Relaxed structures from a DFT study of N2 adsorbed on bare Ti(0001)

They can include metastable forms and reference structures, such as a clean host or a free molecule. Learned potentials proposed many of the starting structures, and made any amorphous part.

A slab (N2Ti64, net moment 10.6 μB), relaxed in rev-vdW-DF2 with the first 32 atoms held:
66
Lattice="11.6682 0 0 -5.8341 10.1049 0 0 0 23.9136" pbc="T T F"
Ti 0 1.684 4.982
Ti 2.917 1.684 4.982
Ti 5.834 1.684 4.982
Ti 8.751 1.684 4.982
Ti -1.459 4.211 4.982
Ti 1.459 4.211 4.982
Ti 4.375 4.211 4.982
Ti 7.293 4.211 4.982
Ti -2.917 6.737 4.982
Ti 0 6.737 4.982
Ti 2.917 6.737 4.982
Ti 5.834 6.737 4.982
Ti -4.375 9.262 4.982
Ti -1.459 9.262 4.982
Ti 1.459 9.262 4.982
Ti 4.375 9.262 4.982
Ti 1.459 0.842 7.287
Ti 4.375 0.842 7.287
Ti 7.293 0.842 7.287
Ti 10.209 0.842 7.287
Ti 0 3.369 7.287
Ti 2.918 3.369 7.287
Ti 5.834 3.369 7.287
Ti 8.751 3.369 7.287
Ti -1.459 5.895 7.287
Ti 1.459 5.895 7.287
Ti 4.375 5.895 7.287
Ti 7.293 5.895 7.287
Ti -2.917 8.421 7.287
Ti 0 8.421 7.287
Ti 2.918 8.421 7.287
Ti 5.834 8.421 7.287
Ti -0.106 1.693 9.64
Ti 2.911 1.725 9.628
Ti 5.927 1.694 9.637
Ti -1.484 4.273 9.633
Ti 7.308 4.275 9.633
Ti 8.742 1.676 9.67
Ti 1.527 4.143 9.745
Ti 4.298 4.143 9.743
Ti 0.038 6.679 9.666
Ti 2.909 6.748 9.666
Ti 5.782 6.68 9.665
Ti -2.928 6.822 9.748
Ti -4.334 9.211 9.675
Ti -1.51 9.205 9.676
Ti 1.432 9.309 9.686
Ti 4.387 9.311 9.686
Ti 1.395 0.86 11.79
Ti 4.445 0.854 11.788
Ti -0.054 3.398 11.791
Ti 5.893 3.396 11.787
Ti 8.756 3.383 11.781
Ti -1.45 5.925 11.833
Ti 7.281 5.925 11.835
Ti 0.015 8.37 11.79
Ti 2.92 8.407 11.818
Ti 5.826 8.378 11.786
Ti 7.333 0.843 11.888
Ti 10.169 0.843 11.887
Ti 1.51 5.851 11.859
Ti 4.324 5.854 11.855
Ti -2.913 8.563 12.137
Ti 2.924 3.241 12.191
N 2.92 0.18 13.035
N 2.921 1.517 13.071

A slab (N2Ti64, net moment 3.6 μB), relaxed in vdW-DF2 with the first 32 atoms held:
66
Lattice="11.8977 0 0 -5.9488 10.3037 0 0 0 24.384" pbc="T T F"
Ti 0 1.717 5.08
Ti 2.975 1.717 5.08
Ti 5.949 1.717 5.08
Ti 8.924 1.717 5.08
Ti -1.487 4.294 5.08
Ti 1.487 4.294 5.08
Ti 4.461 4.294 5.08
Ti 7.436 4.294 5.08
Ti -2.975 6.869 5.08
Ti 0 6.869 5.08
Ti 2.975 6.869 5.08
Ti 5.949 6.869 5.08
Ti -4.461 9.445 5.08
Ti -1.487 9.445 5.08
Ti 1.487 9.445 5.08
Ti 4.461 9.445 5.08
Ti 1.487 0.859 7.43
Ti 4.461 0.859 7.43
Ti 7.436 0.859 7.43
Ti 10.41 0.859 7.43
Ti 0 3.435 7.43
Ti 2.975 3.435 7.43
Ti 5.949 3.435 7.43
Ti 8.924 3.435 7.43
Ti -1.487 6.011 7.43
Ti 1.487 6.011 7.43
Ti 4.461 6.011 7.43
Ti 7.436 6.011 7.43
Ti -2.975 8.586 7.43
Ti 0 8.586 7.43
Ti 2.975 8.586 7.43
Ti 5.949 8.586 7.43
Ti -0.089 1.723 9.823
Ti 2.976 1.746 9.807
Ti 6.037 1.723 9.823
Ti -1.517 4.356 9.824
Ti 7.466 4.353 9.823
Ti 8.925 1.732 9.86
Ti 1.561 4.224 9.933
Ti 4.388 4.225 9.934
Ti 0.04 6.805 9.857
Ti 5.907 6.805 9.857
Ti 2.976 6.88 9.857
Ti -2.973 6.959 9.933
Ti -4.421 9.394 9.864
Ti -1.53 9.395 9.865
Ti 1.482 9.484 9.874
Ti 4.466 9.487 9.874
Ti 1.394 0.862 12.033
Ti 4.556 0.863 12.034
Ti -0.068 3.464 12.015
Ti 6.016 3.464 12.016
Ti 8.922 3.462 12.035
Ti 0.019 8.536 12.016
Ti 5.929 8.537 12.016
Ti 7.477 0.86 12.105
Ti 10.37 0.86 12.108
Ti -1.486 6.045 12.07
Ti 1.541 5.962 12.091
Ti 4.408 5.962 12.093
Ti 7.435 6.045 12.068
Ti 2.975 8.565 12.061
Ti 2.974 3.308 12.411
Ti -2.975 8.735 12.372
N 2.976 0.193 13.282
N 2.975 1.546 13.296

A slab (N2Ti64, net moment 5.4 μB), relaxed in RPBE with the first 32 atoms held:
66
Lattice="11.8731 0 0 -5.9366 10.2824 0 0 0 24.3336" pbc="T T F"
Ti 0 1.714 5.069
Ti 2.969 1.714 5.069
Ti 5.936 1.714 5.069
Ti 8.905 1.714 5.069
Ti -1.484 4.285 5.069
Ti 1.484 4.285 5.069
Ti 4.452 4.285 5.069
Ti 7.421 4.285 5.069
Ti -2.969 6.855 5.069
Ti 0 6.855 5.069
Ti 2.969 6.855 5.069
Ti 5.936 6.855 5.069
Ti -4.452 9.425 5.069
Ti -1.484 9.425 5.069
Ti 1.484 9.425 5.069
Ti 4.452 9.425 5.069
Ti 1.484 0.857 7.415
Ti 4.452 0.857 7.415
Ti 7.421 0.857 7.415
Ti 10.388 0.857 7.415
Ti 0 3.428 7.415
Ti 2.969 3.428 7.415
Ti 5.936 3.428 7.415
Ti 8.905 3.428 7.415
Ti -1.484 5.998 7.415
Ti 1.484 5.998 7.415
Ti 4.452 5.998 7.415
Ti 7.421 5.998 7.415
Ti -2.969 8.569 7.415
Ti 0 8.569 7.415
Ti 2.969 8.569 7.415
Ti 5.936 8.569 7.415
Ti -0.071 1.698 9.808
Ti 2.97 1.744 9.793
Ti 6.007 1.698 9.808
Ti -1.52 4.332 9.834
Ti 7.457 4.329 9.833
Ti -4.412 9.387 9.849
Ti -1.526 9.388 9.85
Ti 1.496 9.45 9.847
Ti 4.439 9.453 9.847
Ti 8.906 1.745 9.861
Ti 1.557 4.216 9.913
Ti 4.38 4.217 9.915
Ti 0.036 6.789 9.852
Ti 5.898 6.789 9.852
Ti 2.97 6.865 9.861
Ti -2.967 6.951 9.918
Ti 1.433 0.884 12.025
Ti 4.506 0.885 12.027
Ti -0.059 3.444 11.995
Ti 5.995 3.444 11.996
Ti 0.026 8.537 11.995
Ti 5.91 8.538 11.995
Ti 7.446 0.845 12.066
Ti 10.363 0.845 12.069
Ti 8.904 3.449 12.063
Ti 1.524 5.945 12.078
Ti 4.412 5.945 12.08
Ti -1.487 6.037 12.065
Ti 7.424 6.037 12.063
Ti 2.969 8.553 12.062
Ti -2.969 8.754 12.329
Ti 2.968 3.274 12.388
N 2.97 0.195 13.27
N 2.969 1.543 13.31
